Relaxed structures from a DFT study of an S vacancy near the interface of amorphous SiO2 on monolayer MoS2

They can include metastable forms and reference structures, such as a clean host or a free molecule. Learned potentials proposed many of the starting structures, and made any amorphous part.

A periodic cell (H8Mo16O86S31Si41, charge +1, net moment 1 μB), relaxed in r2SCAN+rVV10:
182
Lattice="12.6898 0 0 0 10.9897 0 0 0 22.2049" pbc="T T T"
S 4.044 0.016 1.539
S 7.221 0.014 1.531
S 5.638 2.767 1.539
S 5.635 8.242 1.54
S 8.82 8.259 1.534
S 0.855 0.072 1.572
S 10.426 0.065 1.558
S 2.404 2.771 1.571
S 8.874 2.758 1.561
S 0.854 5.482 1.577
S 4.029 5.492 1.568
S 7.242 5.482 1.56
S 10.434 5.471 1.564
S 2.474 8.255 1.579
S 11.983 8.286 1.562
Mo 4.048 1.85 3.09
Mo 7.232 1.845 3.088
Mo 10.401 1.846 3.143
Mo 2.434 4.58 3.138
Mo 5.638 4.581 3.109
Mo 8.85 4.572 3.12
Mo 11.983 4.608 3.144
Mo 0.875 7.349 3.112
Mo 4.057 7.333 3.115
Mo 7.238 7.337 3.087
Mo 10.396 7.347 3.096
Mo 2.462 10.104 3.109
Mo 5.636 10.087 3.09
Mo 8.813 10.089 3.083
Mo 11.983 10.129 3.123
Mo 0.88 1.852 3.151
S 4.059 0.026 4.649
S 7.224 0.012 4.643
S 11.982 2.777 4.633
S 5.659 8.252 4.646
S 8.807 8.261 4.647
S 0.893 0.037 4.699
S 10.363 0.021 4.668
S 2.468 2.737 4.695
S 5.642 2.746 4.654
S 8.817 2.733 4.686
S 0.852 5.526 4.7
S 4.052 5.499 4.671
S 7.239 5.504 4.653
S 10.413 5.527 4.684
S 2.468 8.267 4.668
S 11.974 8.275 4.662
O 11.123 1.42 7.117
H 4.537 8.55 7.268
O 4.539 9.505 7.379
H 10.744 0.632 7.521
O 10.963 4.018 7.667
H 10.178 8.338 7.694
O 9.626 9.139 7.692
H 11.999 6.944 7.753
O 0.616 2.78 7.917
O 11.072 6.706 7.859
O 7.139 9.858 7.972
Si 11.676 2.618 8.056
Si 5.606 10.096 8.454
O 5.239 0.667 8.623
Si 10.819 5.297 8.668
Si 8.366 9.09 8.713
O 3.075 2.161 8.84
O 7.968 7.571 9.098
Si 1.527 2.354 9.21
O 9.302 5.329 9.204
O 5.492 3.128 9.422
Si 4.538 1.836 9.482
O 6.589 5.413 9.475
O 11.364 2.276 9.624
O 0.886 0.935 9.741
O 11.979 5.138 9.776
Si 8.005 6.124 9.79
O 5.513 9.33 9.868
O 8.703 9.845 10.095
O 4.023 5.114 10.239
Si 5.514 4.502 10.27
Si 12.108 1.085 10.449
O 1.296 3.472 10.377
O 1.629 6.069 10.436
O 11.157 10.768 10.382
O 3.698 7.635 10.647
Si 0.568 4.88 10.728
Si 3.126 6.193 11.029
Si 9.661 10.711 11.031
O 9.08 1.243 11.118
O 4.39 1.518 11.06
Si 4.506 8.943 11.059
O 3.424 10.122 11.289
O 8.102 6.081 11.404
O 5.846 4.361 11.855
O 12.404 1.479 11.991
O 10.545 5.973 11.998
Si 3.717 0.499 12.116
O 9.114 3.667 12.178
O 0.171 4.998 12.307
O 6.951 2.137 12.407
Si 8.575 2.148 12.368
Si 9.125 5.288 12.368
O 5.417 8.736 12.386
O 0.707 10.085 12.495
O 9.7 10.093 12.533
O 2.336 1.153 12.632
O 3.12 5.978 12.643
O 12.505 7.615 12.746
Si 0.811 0.676 12.874
Si 11.864 6.141 12.918
Si 6.033 3.3 13.056
O 4.744 0.092 13.306
Si 0.67 8.783 13.452
Si 5.753 9.829 13.547
O 7.276 10.332 13.507
O 9.042 1.336 13.713
O 4.627 2.789 13.688
O 2.195 8.242 13.669
Si 8.828 10.703 13.776
O 8.847 5.6 13.918
Si 2.758 6.757 14.018
O 6.848 3.914 14.326
O 0.434 0.888 14.421
O 11.382 6.01 14.463
O 1.568 6.029 14.874
O 4.112 6.852 14.915
O 0.04 9.289 14.873
O 5.506 9.127 14.97
Si 9.875 6.049 15.077
Si 4.027 2.86 15.2
O 2.783 3.857 15.199
O 9.33 10.088 15.166
O 9.288 7.479 15.546
Si 0.25 10.746 15.566
O 3.531 1.411 15.711
Si 6.731 3.686 15.928
Si 4.787 7.983 15.852
Si 1.767 4.839 15.964
O 5.155 3.44 16.223
O 9.891 5.005 16.311
Si 9.217 8.917 16.268
O 7.563 2.363 16.397
O 0.473 3.964 16.444
O 11.722 0.234 16.471
O 1.598 10.722 16.452
O 3.631 8.703 16.73
O 7.331 4.926 16.794
Si 2.643 0.861 16.945
O 5.899 7.415 16.907
O 7.835 9.159 17.108
O 10.498 8.936 17.24
O 2.407 5.468 17.324
Si 8.808 4.919 17.511
O 9.572 1.13 17.575
O 1.859 2.075 17.666
Si 11.131 0.852 17.832
Si 8.323 2.107 17.817
Si 0.578 3.07 17.821
O 3.614 0.111 17.996
Si 6.644 8.43 17.956
Si 3.829 9.499 18.129
O 11.943 2.219 18.175
O 8.907 3.536 18.344
O 9.121 6.156 18.48
O 5.418 9.356 18.539
H 6.713 0.823 18.73
O 12.636 8.527 18.737
Si 11.123 9.112 18.716
O 7.309 1.545 18.946
Si 2.077 5.272 18.914
O 0.935 4.104 19.02
O 11.235 10.717 19.011
O 2.699 8.919 19.133
O 7.377 7.836 19.274
H 3.983 4.202 19.364
O 1.517 6.621 19.578
Si 8.857 7.251 19.638
Si 1.296 8.219 19.592
O 3.423 4.891 19.732
O 10.073 8.335 19.701
O 8.82 6.586 21.114
O 0.951 8.767 21.08
H 8.089 5.988 21.298
H 1.7 8.829 21.681

A periodic cell (H8Mo16O86S31Si41, charge +2), relaxed in r2SCAN+rVV10:
182
Lattice="12.6898 0 0 0 10.9897 0 0 0 22.2049" pbc="T T T"
S 4.062 0.025 1.506
S 7.249 0.026 1.507
S 0.863 0.088 1.542
S 10.46 0.085 1.534
S 2.408 2.78 1.541
S 5.662 2.777 1.519
S 8.914 2.769 1.542
S 0.87 5.466 1.544
S 4.051 5.503 1.531
S 7.259 5.491 1.53
S 10.456 5.452 1.539
S 2.487 8.257 1.53
S 5.654 8.252 1.507
S 8.843 8.262 1.513
S 12.005 8.278 1.527
Mo 8.843 10.101 3.05
Mo 0.866 1.877 3.113
Mo 4.061 1.856 3.053
Mo 7.26 1.852 3.058
Mo 10.459 1.873 3.116
Mo 2.454 4.587 3.096
Mo 5.654 4.595 3.075
Mo 8.867 4.58 3.088
Mo 12.004 4.567 3.107
Mo 0.898 7.35 3.066
Mo 4.072 7.344 3.075
Mo 7.254 7.343 3.053
Mo 10.418 7.342 3.057
Mo 2.476 10.103 3.06
Mo 5.652 10.099 3.051
Mo 12.002 10.125 3.083
S 0.908 0.047 4.65
S 4.072 0.028 4.601
S 7.249 0.018 4.603
S 10.402 0.036 4.632
S 5.658 2.753 4.607
S 4.066 5.51 4.628
S 7.258 5.511 4.614
S 10.443 5.518 4.646
S 2.482 8.275 4.617
S 5.674 8.266 4.603
S 8.836 8.267 4.598
S 12 8.272 4.615
S 2.474 2.745 4.652
S 8.852 2.741 4.651
S 12.01 2.783 4.657
S 0.87 5.519 4.652
O 11.099 1.443 7.109
O 4.523 9.506 7.322
H 4.304 8.578 7.443
H 10.727 0.664 7.539
O 9.563 9.074 7.622
O 10.96 4.035 7.671
H 10.137 8.289 7.681
O 0.612 2.778 7.914
O 11.107 6.716 7.895
O 7.106 9.844 7.939
H 12.006 7.037 8.02
Si 11.671 2.631 8.064
Si 5.576 10.092 8.429
O 5.233 0.668 8.606
Si 10.814 5.302 8.693
Si 8.332 9.073 8.687
O 3.069 2.155 8.84
O 7.935 7.566 9.112
Si 1.52 2.347 9.215
O 9.288 5.336 9.201
O 5.487 3.121 9.435
Si 4.532 1.829 9.488
O 6.579 5.401 9.501
O 11.358 2.274 9.623
O 0.874 0.925 9.729
O 11.968 5.127 9.8
Si 7.991 6.12 9.81
O 5.454 9.297 9.818
O 8.701 9.86 10.038
Si 5.508 4.487 10.302
O 4.015 5.095 10.27
Si 12.101 1.077 10.449
O 1.283 3.457 10.385
O 1.621 6.051 10.45
O 11.143 10.767 10.361
O 3.681 7.616 10.668
Si 0.561 4.864 10.751
Si 9.644 10.711 11.007
O 9.06 1.24 11.107
O 4.388 1.498 11.059
Si 3.114 6.173 11.057
Si 4.49 8.93 11.055
O 3.413 10.11 11.291
O 8.105 6.078 11.42
O 5.845 4.346 11.884
O 12.397 1.46 11.991
O 10.546 5.963 12.018
Si 3.708 0.486 12.12
O 9.107 3.658 12.18
O 0.168 4.982 12.329
O 6.946 2.124 12.433
Si 8.57 2.138 12.371
Si 9.125 5.278 12.385
O 5.437 8.746 12.356
O 0.705 10.07 12.511
O 9.677 10.073 12.5
O 2.328 1.146 12.626
O 3.099 5.96 12.669
O 12.509 7.601 12.773
Si 0.807 0.663 12.88
Si 11.865 6.128 12.941
Si 6.033 3.288 13.09
O 4.734 0.081 13.31
Si 0.671 8.773 13.476
Si 5.756 9.824 13.537
O 7.275 10.336 13.509
O 9.06 1.319 13.701
O 4.622 2.792 13.729
O 2.196 8.231 13.696
Si 8.833 10.688 13.761
O 8.849 5.58 13.937
Si 2.753 6.744 14.046
O 0.439 0.885 14.428
O 6.859 3.89 14.359
O 11.385 5.994 14.484
O 1.569 6.026 14.919
O 4.116 6.833 14.93
O 0.043 9.29 14.896
O 5.515 9.104 14.951
Si 9.878 6.028 15.097
O 9.348 10.062 15.143
Si 4.04 2.855 15.249
O 2.83 3.892 15.301
O 9.29 7.455 15.574
Si 0.245 10.752 15.579
O 3.509 1.411 15.737
Si 4.8 7.972 15.848
Si 6.76 3.651 15.959
Si 1.776 4.859 16.029
O 5.192 3.381 16.273
O 9.902 4.984 16.332
Si 9.225 8.909 16.261
O 7.615 2.34 16.422
O 11.708 0.25 16.473
O 0.493 3.96 16.5
O 1.576 10.735 16.494
O 3.647 8.704 16.724
O 7.346 4.896 16.832
O 5.915 7.413 16.908
Si 2.637 0.86 16.98
O 7.846 9.166 17.103
O 10.508 8.936 17.238
O 2.366 5.524 17.401
Si 8.827 4.893 17.536
O 9.583 1.087 17.672
O 1.878 2.074 17.733
Si 11.155 0.836 17.862
Si 8.343 2.089 17.859
Si 0.591 3.065 17.873
O 3.612 0.096 18.021
Si 6.658 8.432 17.951
Si 3.837 9.485 18.129
O 11.96 2.202 18.221
O 8.938 3.517 18.381
O 9.142 6.128 18.512
O 5.425 9.342 18.549
H 6.669 0.868 18.73
O 12.668 8.477 18.724
Si 11.157 9.083 18.7
O 7.299 1.552 18.976
Si 2.067 5.273 18.988
O 11.316 10.68 19.026
O 0.929 4.101 19.082
O 2.7 8.889 19.124
H 4.014 4.25 19.327
O 7.407 7.845 19.267
Si 8.881 7.253 19.634
Si 1.315 8.194 19.616
O 1.522 6.601 19.727
O 10.11 8.323 19.707
O 3.428 4.866 19.773
O 8.822 6.602 21.129
O 1.008 8.753 21.129
H 8.165 5.906 21.224
H 0.795 9.691 21.158

A periodic cell (H8Mo16O86S31Si41, charge +3, net moment 1 μB), relaxed in r2SCAN+rVV10:
182
Lattice="12.6898 0 0 0 10.9897 0 0 0 22.2049" pbc="T T T"
S 3.935 0.029 1.566
S 7.112 0.03 1.563
S 0.748 0.088 1.603
S 10.311 0.083 1.589
S 2.295 2.782 1.602
S 5.527 2.78 1.574
S 8.762 2.775 1.596
S 0.741 5.501 1.606
S 3.913 5.503 1.598
S 7.136 5.495 1.593
S 10.323 5.493 1.599
S 2.358 8.271 1.589
S 5.522 8.255 1.565
S 8.707 8.273 1.562
S 11.876 8.312 1.59
Mo 3.937 1.861 3.117
Mo 7.118 1.859 3.116
Mo 5.524 4.596 3.134
Mo 0.771 7.375 3.13
Mo 3.939 7.351 3.134
Mo 7.123 7.351 3.11
Mo 10.282 7.371 3.12
Mo 2.352 10.108 3.125
Mo 5.522 10.099 3.112
Mo 8.701 10.103 3.109
Mo 0.783 1.861 3.185
Mo 10.279 1.857 3.175
Mo 2.318 4.594 3.165
Mo 8.739 4.589 3.154
Mo 11.87 4.643 3.179
Mo 11.87 10.15 3.151
S 11.871 2.792 4.616
S 0.792 0.045 4.72
S 3.948 0.031 4.665
S 7.11 0.023 4.661
S 10.251 0.039 4.695
S 8.702 2.747 4.713
S 2.365 2.751 4.721
S 5.529 2.76 4.675
S 3.938 5.514 4.69
S 7.125 5.519 4.674
S 0.746 5.555 4.722
S 10.303 5.557 4.713
S 2.36 8.283 4.686
S 5.541 8.268 4.66
S 8.694 8.279 4.662
S 11.868 8.296 4.679
O 11.18 1.465 7.058
O 4.54 9.473 7.344
H 10.808 0.687 7.491
O 11.024 4.05 7.632
H 4.214 8.599 7.578
O 9.591 9.049 7.564
H 10.179 8.276 7.652
O 0.676 2.793 7.883
O 11.182 6.725 7.887
O 7.134 9.815 7.893
Si 11.737 2.65 8.039
H 12.052 7.08 8.104
Si 5.617 10.079 8.424
O 5.29 0.661 8.579
Si 8.369 9.061 8.649
Si 10.874 5.306 8.677
O 3.123 2.145 8.805
O 7.991 7.558 9.093
Si 1.579 2.345 9.19
O 9.345 5.331 9.171
O 5.538 3.116 9.402
Si 4.586 1.823 9.461
O 6.638 5.391 9.473
O 11.405 2.271 9.583
O 0.918 0.923 9.684
O 12.025 5.112 9.78
Si 8.047 6.111 9.791
O 5.521 9.303 9.823
O 8.749 9.875 9.977
O 4.072 5.094 10.242
Si 5.562 4.481 10.271
O 11.186 10.768 10.326
Si 12.15 1.073 10.415
O 1.339 3.449 10.361
O 1.676 6.044 10.422
O 3.733 7.617 10.628
Si 0.619 4.857 10.735
O 4.437 1.495 11.033
Si 3.169 6.173 11.03
Si 4.538 8.926 11.046
Si 9.685 10.71 10.969
O 9.102 1.24 11.077
O 3.46 10.109 11.266
O 8.162 6.065 11.4
O 5.902 4.331 11.852
O 12.447 1.458 11.954
O 10.603 5.949 11.999
Si 3.753 0.485 12.096
O 9.158 3.649 12.162
Si 8.621 2.131 12.348
O 0.226 4.975 12.31
O 6.996 2.118 12.429
Si 9.182 5.269 12.37
O 5.466 8.733 12.357
O 0.75 10.067 12.48
O 9.705 10.061 12.456
O 2.373 1.145 12.599
O 3.158 5.964 12.64
O 12.56 7.595 12.745
Si 0.851 0.659 12.852
Si 11.921 6.121 12.924
Si 6.077 3.289 13.073
O 4.782 0.085 13.286
Si 0.721 8.769 13.446
Si 5.788 9.819 13.531
O 7.314 10.318 13.497
O 9.103 1.299 13.674
O 4.668 2.795 13.711
O 2.246 8.231 13.665
Si 8.873 10.664 13.732
O 8.908 5.567 13.923
Si 2.803 6.744 14.02
O 6.904 3.9 14.336
O 0.475 0.881 14.397
O 11.44 5.989 14.467
O 1.616 6.022 14.886
O 4.161 6.831 14.911
O 0.091 9.284 14.865
O 5.534 9.118 14.95
Si 9.935 6.021 15.084
O 9.404 10.044 15.11
Si 4.087 2.858 15.232
O 2.872 3.888 15.285
Si 0.296 10.744 15.548
O 9.337 7.445 15.56
O 3.573 1.412 15.728
Si 4.833 7.968 15.839
Si 6.807 3.664 15.939
Si 1.816 4.861 16.004
Si 9.27 8.902 16.24
O 5.239 3.399 16.253
O 9.959 4.985 16.328
O 7.649 2.34 16.394
O 1.635 10.729 16.449
O 11.766 0.233 16.457
O 0.535 3.959 16.474
O 3.677 8.68 16.727
O 7.403 4.9 16.814
O 5.959 7.41 16.887
Si 2.685 0.854 16.959
O 7.888 9.168 17.075
O 10.548 8.929 17.226
O 2.403 5.53 17.377
Si 8.881 4.888 17.527
O 9.629 1.081 17.62
O 1.914 2.065 17.703
Si 11.201 0.833 17.834
Si 8.389 2.079 17.825
Si 0.633 3.061 17.845
Si 6.702 8.432 17.926
O 3.648 0.086 18.007
Si 3.877 9.475 18.123
O 11.998 2.201 18.194
O 8.979 3.502 18.359
O 9.191 6.106 18.527
O 5.469 9.339 18.532
H 6.73 0.831 18.691
O 0.021 8.492 18.721
Si 11.195 9.084 18.687
O 7.347 1.527 18.938
Si 2.106 5.272 18.962
O 11.342 10.685 19.01
O 0.972 4.095 19.056
O 2.744 8.888 19.133
O 7.456 7.846 19.242
H 4.069 4.276 19.286
Si 8.923 7.253 19.624
Si 1.355 8.19 19.61
O 3.468 4.867 19.748
O 1.556 6.596 19.711
O 10.153 8.321 19.7
O 8.841 6.617 21.132
O 1.037 8.737 21.132
H 0.772 9.662 21.141
H 8.212 5.891 21.19

A periodic cell (H8Mo16O86S31Si41, charge +4), relaxed in r2SCAN+rVV10:
182
Lattice="12.6898 0 0 0 10.9897 0 0 0 22.2049" pbc="T T T"
S 1.614 2.294 1.683
S 4.817 2.294 1.67
S 8.016 2.297 1.707
S 0.022 5.036 1.718
S 3.199 5.005 1.705
S 6.428 5.011 1.718
S 9.596 5.04 1.731
S 1.647 7.771 1.678
S 4.812 7.752 1.677
S 7.973 7.786 1.692
S 11.146 7.837 1.702
S 3.231 10.522 1.657
S 6.394 10.525 1.673
S 0.044 10.561 1.681
S 9.565 10.568 1.696
Mo 3.238 1.368 3.214
Mo 6.382 1.371 3.228
Mo 4.808 4.1 3.247
Mo 0.064 6.907 3.241
Mo 3.221 6.854 3.237
Mo 6.4 6.861 3.247
Mo 1.646 9.604 3.211
Mo 4.804 9.602 3.215
Mo 7.971 9.611 3.24
Mo 0.15 1.325 3.268
Mo 9.477 1.329 3.292
Mo 1.6 4.101 3.271
Mo 8.024 4.106 3.289
Mo 11.156 4.253 3.329
Mo 9.552 6.91 3.253
Mo 11.151 9.678 3.258
S 11.169 2.286 4.457
S 1.68 2.248 4.821
S 4.804 2.268 4.793
S 7.941 2.253 4.841
S 3.217 5.02 4.799
S 6.399 5.025 4.805
S 0.058 5.114 4.846
S 1.656 7.8 4.793
S 4.806 7.779 4.781
S 7.962 7.803 4.812
S 11.16 7.838 4.788
S 0.108 10.527 4.817
S 3.235 10.522 4.764
S 6.368 10.523 4.774
S 9.517 10.53 4.834
S 9.574 5.117 4.861
O 11.503 1.805 6.865
H 10.86 1.165 7.2
O 4.75 9.553 7.388
O 9.749 9.067 7.465
O 11.279 4.32 7.623
H 10.4 8.36 7.644
H 4.341 8.751 7.729
O 7.347 9.941 7.837
O 0.948 3.055 7.86
Si 12.017 2.929 7.982
O 11.489 6.973 8.016
H 12.323 7.352 8.317
Si 5.847 10.222 8.406
O 5.523 0.812 8.499
Si 8.58 9.19 8.6
O 3.38 2.327 8.747
Si 11.138 5.53 8.73
Si 1.845 2.534 9.153
O 9.603 5.539 9.192
O 8.186 7.734 9.16
Si 4.838 1.972 9.4
O 5.799 3.259 9.356
O 11.622 2.393 9.453
O 6.902 5.531 9.461
O 1.165 1.103 9.581
O 12.274 5.227 9.819
Si 8.284 6.276 9.822
O 5.799 9.522 9.847
O 9.017 10.079 9.858
Si 5.811 4.62 10.23
O 4.322 5.237 10.194
Si 12.397 1.223 10.316
O 11.446 10.913 10.259
O 1.605 3.597 10.359
O 1.931 6.199 10.399
O 4.012 7.769 10.536
Si 0.893 5.006 10.748
Si 9.94 10.869 10.893
O 9.371 1.403 11.027
O 4.678 1.624 10.966
Si 3.438 6.337 10.976
Si 4.783 9.079 11.022
O 3.683 10.242 11.241
O 8.406 6.2 11.43
O 6.143 4.467 11.81
O 0.006 1.627 11.851
Si 3.99 0.631 12.044
O 10.864 6.091 12.007
O 9.43 3.789 12.151
Si 8.886 2.273 12.311
O 0.506 5.133 12.321
O 7.26 2.268 12.402
Si 9.447 5.406 12.377
O 5.676 8.861 12.353
O 0.978 10.231 12.414
O 9.936 10.193 12.369
O 2.613 1.303 12.54
O 3.441 6.156 12.589
O 0.118 7.752 12.716
Si 1.083 0.827 12.773
Si 12.188 6.276 12.925
Si 6.331 3.438 13.034
O 5.03 0.245 13.231
Si 0.969 8.941 13.393
O 7.557 10.45 13.438
Si 6.024 9.972 13.496
O 9.357 1.419 13.626
O 2.5 8.414 13.607
O 4.924 2.946 13.673
Si 9.121 10.784 13.661
O 9.19 5.68 13.94
Si 3.067 6.933 13.965
O 0.692 1.06 14.315
O 7.152 4.071 14.291
O 11.718 6.144 14.472
O 1.879 6.202 14.823
O 0.34 9.461 14.809
O 4.415 7.015 14.871
O 5.776 9.31 14.935
O 9.664 10.153 15.029
Si 10.218 6.154 15.095
Si 4.338 3.037 15.188
O 3.11 4.051 15.224
Si 0.537 10.927 15.476
O 9.601 7.572 15.563
O 3.843 1.592 15.705
Si 5.082 8.145 15.811
Si 7.053 3.855 15.896
Si 2.067 5.043 15.943
O 5.479 3.611 16.205
Si 9.533 9.051 16.199
O 10.241 5.131 16.348
O 12.013 0.412 16.396
O 7.862 2.511 16.357
O 0.781 4.142 16.408
O 1.885 10.921 16.366
O 3.921 8.85 16.701
O 7.669 5.08 16.767
Si 2.926 1.033 16.914
O 6.209 7.587 16.857
O 8.153 9.334 17.029
O 10.821 9.104 17.171
O 2.656 5.703 17.316
O 9.866 1.259 17.533
Si 9.128 5.047 17.521
O 2.143 2.243 17.646
Si 11.438 1.02 17.765
Si 8.614 2.233 17.78
Si 0.866 3.245 17.782
Si 6.962 8.612 17.887
O 3.874 0.261 17.971
O 12.226 2.393 18.123
Si 4.133 9.654 18.089
O 9.185 3.652 18.343
O 9.429 6.258 18.529
O 5.733 9.539 18.477
H 6.99 0.926 18.637
Si 11.448 9.272 18.644
O 0.283 8.708 18.701
O 7.588 1.639 18.883
Si 2.347 5.453 18.9
O 11.567 10.879 18.947
O 1.208 4.281 18.99
O 3.012 9.065 19.109
H 4.334 4.498 19.219
O 7.711 8.029 19.205
O 1.791 6.776 19.643
Si 9.174 7.435 19.601
Si 1.616 8.375 19.583
O 10.405 8.504 19.645
O 3.701 5.042 19.695
O 9.107 6.83 21.121
O 1.33 8.903 21.115
H 8.512 6.077 21.184
H 1.214 9.857 21.157

A periodic cell (H8Mo16O86S31Si41, charge +2), relaxed in r2SCAN+rVV10:
182
Lattice="12.6898 0 0 0 10.9897 0 0 0 22.2049" pbc="T T T"
S 1.613 2.131 1.701
S 7.979 2.14 1.711
S 4.801 2.154 1.746
S 11.145 2.163 1.706
S 0.011 4.913 1.698
S 3.208 4.903 1.733
S 6.396 4.906 1.748
S 9.58 4.92 1.712
S 1.62 7.653 1.748
S 4.801 7.651 1.749
S 11.135 7.668 1.735
S 0.05 10.425 1.706
S 3.212 10.396 1.742
S 9.538 10.426 1.707
S 7.972 7.667 1.764
S 6.387 10.4 1.753
Mo 9.578 1.262 3.246
Mo 11.143 3.972 3.246
Mo 3.207 1.245 3.292
Mo 6.391 1.247 3.3
Mo 0.018 1.258 3.255
Mo 1.597 3.972 3.256
Mo 4.795 3.989 3.29
Mo 8.003 3.977 3.277
Mo 0.033 6.741 3.287
Mo 3.205 6.731 3.293
Mo 6.388 6.736 3.305
Mo 9.557 6.743 3.301
Mo 1.613 9.486 3.293
Mo 4.791 9.487 3.304
Mo 7.98 9.496 3.312
Mo 11.14 9.521 3.268
S 1.57 2.159 4.805
S 4.795 2.167 4.843
S 8.04 2.161 4.821
S 0.012 4.858 4.8
S 3.186 4.886 4.837
S 6.401 4.89 4.845
S 9.598 4.853 4.82
S 1.616 7.649 4.843
S 4.791 7.644 4.85
S 11.146 7.681 4.829
S 3.201 10.406 4.84
S 6.38 10.409 4.843
S 0.011 10.455 4.816
S 9.592 10.47 4.812
S 7.976 7.654 4.856
O 11.508 1.983 6.656
H 11.105 1.154 6.935
O 9.787 9.118 7.519
O 4.746 9.57 7.461
O 11.318 4.395 7.617
H 10.435 8.407 7.688
H 4.523 8.66 7.679
O 0.965 3.106 7.834
Si 12.021 2.96 7.869
O 7.364 9.966 7.872
O 11.508 7.036 8.098
H 12.363 7.39 8.367
Si 5.865 10.25 8.437
O 5.525 0.838 8.502
Si 8.603 9.222 8.629
O 3.388 2.368 8.727
Si 11.163 5.563 8.746
Si 1.846 2.573 9.119
O 9.624 5.562 9.204
O 8.202 7.758 9.171
O 11.62 2.374 9.333
Si 4.837 2.006 9.39
O 5.805 3.288 9.353
O 1.176 1.131 9.537
O 6.923 5.555 9.456
O 12.283 5.242 9.847
Si 8.306 6.298 9.824
O 5.839 9.579 9.896
O 9.009 10.094 9.91
Si 12.392 1.249 10.244
Si 5.826 4.651 10.224
O 4.339 5.277 10.176
O 11.456 10.923 10.242
O 1.623 3.62 10.348
O 1.946 6.225 10.396
O 4.035 7.806 10.523
Si 0.913 5.026 10.751
Si 9.962 10.898 10.907
O 9.413 1.437 11.031
O 4.664 1.658 10.953
Si 3.457 6.374 10.963
Si 4.795 9.115 11.035
O 3.683 10.269 11.242
O 8.42 6.227 11.433
O 0.003 1.665 11.783
O 6.149 4.515 11.803
Si 3.986 0.666 12.036
O 10.882 6.114 12.005
O 9.448 3.82 12.152
O 7.271 2.302 12.349
Si 8.896 2.304 12.308
O 0.533 5.162 12.328
Si 9.462 5.433 12.383
O 5.664 8.886 12.381
O 9.965 10.235 12.39
O 0.968 10.264 12.377
O 2.601 1.331 12.523
O 3.461 6.205 12.576
Si 1.062 0.865 12.726
O 0.129 7.782 12.695
Si 12.205 6.304 12.92
Si 6.357 3.465 13.009
O 5.034 0.285 13.215
Si 0.967 8.983 13.368
O 7.567 10.481 13.431
Si 6.03 10.019 13.502
O 9.361 1.461 13.629
O 4.946 2.978 13.641
O 2.501 8.462 13.586
Si 9.13 10.831 13.671
O 9.21 5.721 13.939
Si 3.077 6.984 13.95
O 0.648 1.101 14.26
O 7.181 4.09 14.264
O 11.735 6.191 14.467
O 1.888 6.25 14.8
O 0.332 9.508 14.777
O 4.425 7.077 14.854
O 5.773 9.376 14.949
O 9.665 10.206 15.044
Si 10.231 6.204 15.092
Si 4.353 3.086 15.154
O 3.111 4.086 15.15
Si 0.532 10.981 15.44
O 9.619 7.626 15.549
O 3.867 1.639 15.668
Si 5.084 8.196 15.812
Si 7.063 3.893 15.872
Si 2.082 5.066 15.899
O 5.482 3.682 16.167
Si 9.556 9.094 16.207
O 7.869 2.559 16.348
O 10.259 5.182 16.346
O 1.904 10.968 16.289
O 12.029 0.466 16.38
O 0.788 4.185 16.369
O 7.682 5.129 16.733
O 3.915 8.875 16.708
O 6.216 7.635 16.849
Si 2.939 1.075 16.861
O 8.173 9.366 17.039
O 10.846 9.147 17.173
O 2.697 5.711 17.265
O 9.875 1.318 17.515
Si 9.131 5.097 17.505
O 2.146 2.276 17.594
Si 11.442 1.069 17.75
Si 0.877 3.288 17.743
Si 8.618 2.283 17.77
O 3.877 0.306 17.929
Si 6.967 8.656 17.887
O 12.234 2.447 18.093
Si 4.133 9.706 18.08
O 9.185 3.708 18.331
O 9.417 6.318 18.507
O 5.736 9.59 18.462
H 6.995 0.985 18.635
Si 11.455 9.33 18.656
O 0.276 8.737 18.751
O 7.602 1.689 18.881
O 1.237 4.316 18.949
Si 2.38 5.482 18.853
O 11.579 10.937 18.933
O 3.02 9.14 19.12
H 4.335 4.476 19.199
O 7.697 8.07 19.212
O 3.738 5.083 19.645
O 1.824 6.814 19.566
Si 9.17 7.483 19.597
Si 1.636 8.412 19.588
O 10.386 8.567 19.634
O 9.129 6.875 21.109
O 1.397 8.903 21.134
H 8.56 6.106 21.203
H 1.925 9.669 21.37
